Relaxed structures: Fm-3m Na2S(111) on Fd-3m Si(110)

7 cells of Na2S(111) on 6 of Si(110), with [1-21] along [1-10]; the film is strained by +1.7% and −3.2% in the plane and +0.6% along its normal. The learned potential PET-MAD placed the film on the substrate, for up to three pairs of terminations. DFT then relaxed up to 6 Å on each side of the interface, with the rest of the substrate held and the rest of the film rigid, and the same atoms of each slab alone.

The interface (12 H, 70 Na, 35 S and 144 Si atoms), relaxed in r2SCAN+rVV10:
261
Lattice="-7.6806 0 0 -3.8403 -16.293 0 0 0 56" pbc="T T F"
H -7.673 -14.07 6.976
H -3.832 -14.07 6.976
H -9.589 -11.713 6.976
H -5.749 -11.713 6.976
H -7.673 -8.639 6.976
H -3.832 -8.639 6.976
H -5.749 -6.282 6.976
H -1.909 -6.282 6.976
H -7.673 -3.208 6.976
H -3.832 -3.208 6.976
H -5.749 -0.851 6.976
H -1.909 -0.851 6.976
Si -9.593 -16.273 8.192
Si -5.753 -16.273 8.192
Si -7.672 -14.938 8.193
Si -3.832 -14.938 8.193
Si -9.593 -10.842 8.192
Si -5.753 -10.842 8.192
Si -7.672 -9.507 8.193
Si -3.832 -9.507 8.193
Si -5.753 -5.411 8.192
Si -1.913 -5.411 8.192
Si -7.672 -4.076 8.193
Si -3.832 -4.076 8.193
Si -7.675 -13.57 10.092
Si -3.834 -13.57 10.092
Si -9.594 -12.216 10.091
Si -5.754 -12.216 10.091
Si -7.675 -8.139 10.092
Si -3.834 -8.139 10.092
Si -5.754 -6.785 10.091
Si -1.913 -6.785 10.091
Si -7.675 -2.708 10.092
Si -3.834 -2.708 10.092
Si -5.754 -1.354 10.091
Si -1.914 -1.354 10.091
Si -9.598 -16.289 12.006
Si -5.758 -16.289 12.006
Si -7.677 -14.934 12.005
Si -3.836 -14.934 12.005
Si -9.598 -10.858 12.006
Si -5.758 -10.858 12.006
Si -7.677 -9.503 12.005
Si -3.836 -9.503 12.005
Si -5.758 -5.427 12.006
Si -1.918 -5.427 12.006
Si -7.677 -4.072 12.005
Si -3.836 -4.072 12.005
Si -7.681 -13.578 13.919
Si -3.84 -13.578 13.919
Si -9.601 -12.22 13.919
Si -5.76 -12.22 13.919
Si -7.681 -8.146 13.919
Si -3.84 -8.146 13.919
Si -5.76 -6.789 13.919
Si -1.92 -6.789 13.919
Si -7.681 -2.716 13.919
Si -3.84 -2.716 13.919
Si -5.76 -1.358 13.919
Si -1.92 -1.358 13.919
Si -7.681 -14.935 15.839
Si -3.84 -14.935 15.839
Si -9.601 -10.862 15.839
Si -5.76 -10.862 15.839
Si -7.681 -9.504 15.839
Si -3.84 -9.504 15.839
Si -5.76 -5.431 15.839
Si -1.92 -5.431 15.839
Si -7.681 -4.073 15.839
Si -3.84 -4.073 15.839
Si -5.76 0 15.839
Si -1.92 0 15.839
Si -7.681 -13.578 17.76
Si -3.84 -13.578 17.76
Si -9.601 -12.22 17.76
Si -5.76 -12.22 17.76
Si -7.681 -8.146 17.76
Si -3.84 -8.146 17.76
Si -5.76 -6.789 17.76
Si -1.92 -6.789 17.76
Si -7.681 -2.716 17.76
Si -3.84 -2.716 17.76
Si -5.76 -1.358 17.76
Si -1.92 -1.358 17.76
Si -7.681 -14.935 19.68
Si -3.84 -14.935 19.68
Si -9.601 -10.862 19.68
Si -5.76 -10.862 19.68
Si -7.681 -9.504 19.68
Si -3.84 -9.504 19.68
Si -5.76 -5.431 19.68
Si -1.92 -5.431 19.68
Si -7.681 -4.073 19.68
Si -3.84 -4.073 19.68
Si -5.76 0 19.68
Si -1.92 0 19.68
Si -7.681 -13.578 21.6
Si -3.84 -13.578 21.6
Si -9.601 -12.22 21.6
Si -5.76 -12.22 21.6
Si -7.681 -8.146 21.6
Si -3.84 -8.146 21.6
Si -5.76 -6.789 21.6
Si -1.92 -6.789 21.6
Si -7.681 -2.716 21.6
Si -3.84 -2.716 21.6
Si -5.76 -1.358 21.6
Si -1.92 -1.358 21.6
Si -7.681 -14.935 23.52
Si -3.84 -14.935 23.52
Si -9.601 -10.862 23.52
Si -5.76 -10.862 23.52
Si -7.681 -9.504 23.52
Si -3.84 -9.504 23.52
Si -5.76 -5.431 23.52
Si -1.92 -5.431 23.52
Si -7.681 -4.073 23.52
Si -3.84 -4.073 23.52
Si -5.76 0 23.52
Si -1.92 0 23.52
Si -7.695 -13.569 25.447
Si -3.835 -13.566 25.436
Si -7.681 -8.148 25.45
Si -3.839 -8.138 25.434
Si -3.853 -2.704 25.447
Si -9.604 -12.187 25.465
Si -5.764 -12.219 25.453
Si -5.762 -6.787 25.453
Si -1.917 -6.772 25.459
Si -7.676 -2.712 25.451
Si -5.769 -1.331 25.467
Si -1.924 -1.348 25.459
Si -5.769 -16.283 27.381
Si -7.699 -14.956 27.383
Si -3.85 -14.948 27.369
Si -9.599 -10.853 27.416
Si -5.749 -10.917 27.411
Si -7.655 -9.539 27.384
Si -3.86 -9.531 27.359
Si -5.748 -5.511 27.431
Si -1.91 -5.421 27.389
Si -7.647 -4.12 27.374
Si -3.857 -4.12 27.366
Si -5.775 -0.022 27.434
Si -3.941 -13.165 28.834
Si -3.928 -7.76 28.837
Si -7.676 -2.342 28.84
Si -7.723 -13.209 28.905
Si -7.667 -7.784 28.89
Si -3.884 -2.354 28.852
Si -1.962 -6.659 29.392
Si -1.945 -1.201 29.401
Si -9.671 -12.059 29.456
Si -5.777 -1.179 29.534
Si -5.828 -11.981 29.551
Si -5.787 -6.565 29.599
Na -8.946 -15.844 32.046
Na -5.11 -4.292 32.009
Na -5.072 -8.931 32.088
Na -5.035 -13.516 32.196
Na -8.917 -11.114 32.159
Na -8.893 -6.461 32.238
Na -1.201 -1.835 32.239
S -7.654 -13.521 32.973
S -7.641 -8.824 33.025
S -3.825 -1.922 33.004
S -3.801 -15.809 33.11
S -3.799 -11.185 33.129
S -3.813 -6.568 33.073
S -7.641 -4.161 33.075
Na -6.42 -15.85 33.989
Na -10.213 -13.506 34.03
Na -6.39 -11.179 34.005
Na -2.563 -8.855 34.034
Na -6.368 -6.518 34.018
Na -2.588 -4.209 34.007
Na -6.366 -1.865 34.017
Na -3.789 -15.832 35.888
Na -7.623 -13.516 35.866
Na -3.786 -11.184 35.903
Na -7.624 -8.847 35.873
Na -3.786 -6.535 35.888
Na -7.629 -4.189 35.878
Na -3.787 -1.885 35.869
S -6.38 -15.841 36.821
S -10.201 -13.51 36.846
S -6.38 -11.186 36.826
S -2.523 -8.854 36.848
S -6.374 -6.527 36.835
S -2.532 -4.201 36.834
S -6.367 -1.87 36.84
Na -8.955 -15.838 37.788
Na -5.115 -13.511 37.788
Na -8.955 -11.183 37.788
Na -5.115 -8.856 37.788
Na -8.955 -6.528 37.788
Na -5.115 -4.2 37.788
Na -1.274 -1.873 37.788
Na -6.352 -15.839 39.65
Na -10.193 -13.512 39.65
Na -6.352 -11.184 39.65
Na -2.512 -8.857 39.65
Na -6.352 -6.529 39.65
Na -2.512 -4.202 39.65
Na -6.352 -1.874 39.65
S -8.934 -15.838 40.6
S -5.094 -13.511 40.6
S -8.934 -11.183 40.6
S -5.094 -8.856 40.6
S -8.934 -6.528 40.6
S -5.094 -4.2 40.6
S -1.253 -1.873 40.6
Na -3.835 -15.838 41.549
Na -7.675 -13.511 41.549
Na -3.835 -11.183 41.549
Na -7.675 -8.856 41.549
Na -3.835 -6.528 41.549
Na -7.675 -4.2 41.549
Na -3.835 -1.873 41.549
Na -8.912 -15.839 43.412
Na -5.072 -13.512 43.412
Na -8.912 -11.184 43.412
Na -5.072 -8.857 43.412
Na -8.912 -6.529 43.412
Na -5.072 -4.202 43.412
Na -1.232 -1.874 43.412
S -3.814 -15.838 44.362
S -7.654 -13.511 44.362
S -3.814 -11.183 44.362
S -7.654 -8.856 44.362
S -3.814 -6.528 44.362
S -7.654 -4.2 44.362
S -3.814 -1.873 44.362
Na -6.403 -15.842 45.306
Na -10.243 -13.514 45.306
Na -6.403 -11.186 45.306
Na -2.563 -8.859 45.306
Na -6.403 -6.531 45.306
Na -2.563 -4.204 45.306
Na -6.403 -1.876 45.306
Na -3.779 -15.834 47.151
Na -7.62 -13.507 47.151
Na -3.779 -11.179 47.151
Na -7.62 -8.851 47.151
Na -3.779 -6.524 47.151
Na -7.62 -4.196 47.151
Na -3.779 -1.869 47.151
S -6.361 -15.838 48.142
S -10.201 -13.511 48.142
S -6.361 -11.183 48.142
S -2.52 -8.856 48.142
S -6.361 -6.528 48.142
S -2.52 -4.201 48.142
S -6.361 -1.873 48.142
Na -8.945 -15.839 49.014
Na -5.104 -13.511 49.014
Na -8.945 -11.184 49.014
Na -5.104 -8.856 49.014
Na -8.945 -6.529 49.014
Na -5.104 -4.201 49.014
Na -1.264 -1.873 49.014

The strained slab of Fm-3m Na2S(111) alone (70 Na and 35 S atoms), relaxed in r2SCAN+rVV10:
105
Lattice="-7.6806 0 0 -3.8403 -16.293 0 0 0 30.24" pbc="T T F"
Na -8.926 -15.841 6.718
Na -5.085 -13.51 6.719
Na -8.926 -11.182 6.717
Na -5.082 -8.86 6.734
Na -8.923 -6.525 6.725
Na -5.084 -4.202 6.717
Na -1.243 -1.874 6.717
S -3.824 -15.838 7.589
S -7.665 -13.511 7.585
S -3.823 -11.185 7.594
S -7.663 -8.855 7.592
S -3.821 -6.529 7.594
S -7.66 -4.199 7.592
S -3.823 -1.875 7.586
Na -6.403 -15.841 8.574
Na -10.243 -13.514 8.575
Na -6.403 -11.188 8.571
Na -2.558 -8.86 8.579
Na -6.401 -6.531 8.581
Na -2.564 -4.204 8.575
Na -6.402 -1.873 8.576
Na -3.794 -15.837 10.411
Na -7.636 -13.509 10.41
Na -3.794 -11.184 10.415
Na -7.633 -8.857 10.412
Na -3.794 -6.531 10.414
Na -7.634 -4.202 10.413
Na -3.796 -1.875 10.411
S -6.377 -15.839 11.362
S -10.217 -13.512 11.364
S -6.377 -11.185 11.361
S -2.535 -8.856 11.364
S -6.376 -6.53 11.364
S -2.537 -4.201 11.362
S -6.377 -1.873 11.363
Na -8.963 -15.839 12.298
Na -5.122 -13.511 12.298
Na -8.963 -11.184 12.298
Na -5.122 -8.856 12.298
Na -8.963 -6.529 12.298
Na -5.122 -4.201 12.298
Na -1.282 -1.874 12.298
Na -6.36 -15.84 14.16
Na -10.2 -13.512 14.16
Na -6.36 -11.185 14.16
Na -2.52 -8.857 14.16
Na -6.36 -6.53 14.16
Na -2.52 -4.202 14.16
Na -6.36 -1.875 14.16
S -8.942 -15.839 15.11
S -5.101 -13.511 15.11
S -8.942 -11.184 15.11
S -5.101 -8.856 15.11
S -8.942 -6.529 15.11
S -5.101 -4.201 15.11
S -1.261 -1.874 15.11
Na -3.842 -15.839 16.059
Na -7.683 -13.511 16.059
Na -3.842 -11.184 16.059
Na -7.683 -8.856 16.059
Na -3.842 -6.529 16.059
Na -7.683 -4.201 16.059
Na -3.842 -1.874 16.059
Na -8.92 -15.84 17.921
Na -5.08 -13.512 17.921
Na -8.92 -11.185 17.921
Na -5.08 -8.857 17.921
Na -8.92 -6.53 17.921
Na -5.08 -4.202 17.921
Na -1.24 -1.875 17.921
S -3.821 -15.839 18.871
S -7.662 -13.511 18.871
S -3.821 -11.184 18.871
S -7.662 -8.856 18.871
S -3.821 -6.529 18.871
S -7.662 -4.201 18.871
S -3.821 -1.874 18.871
Na -6.411 -15.842 19.816
Na -10.251 -13.515 19.816
Na -6.411 -11.187 19.816
Na -2.571 -8.86 19.816
Na -6.411 -6.532 19.816
Na -2.571 -4.205 19.816
Na -6.411 -1.877 19.816
Na -3.787 -15.835 21.66
Na -7.627 -13.507 21.66
Na -3.787 -11.18 21.66
Na -7.627 -8.852 21.66
Na -3.787 -6.524 21.66
Na -7.627 -4.197 21.66
Na -3.787 -1.869 21.66
S -6.368 -15.839 22.651
S -10.209 -13.512 22.651
S -6.368 -11.184 22.651
S -2.528 -8.857 22.651
S -6.368 -6.529 22.651
S -2.528 -4.201 22.651
S -6.368 -1.874 22.651
Na -8.953 -15.84 23.523
Na -5.112 -13.512 23.523
Na -8.953 -11.184 23.523
Na -5.112 -8.857 23.523
Na -8.953 -6.529 23.523
Na -5.112 -4.202 23.523
Na -1.272 -1.874 23.523
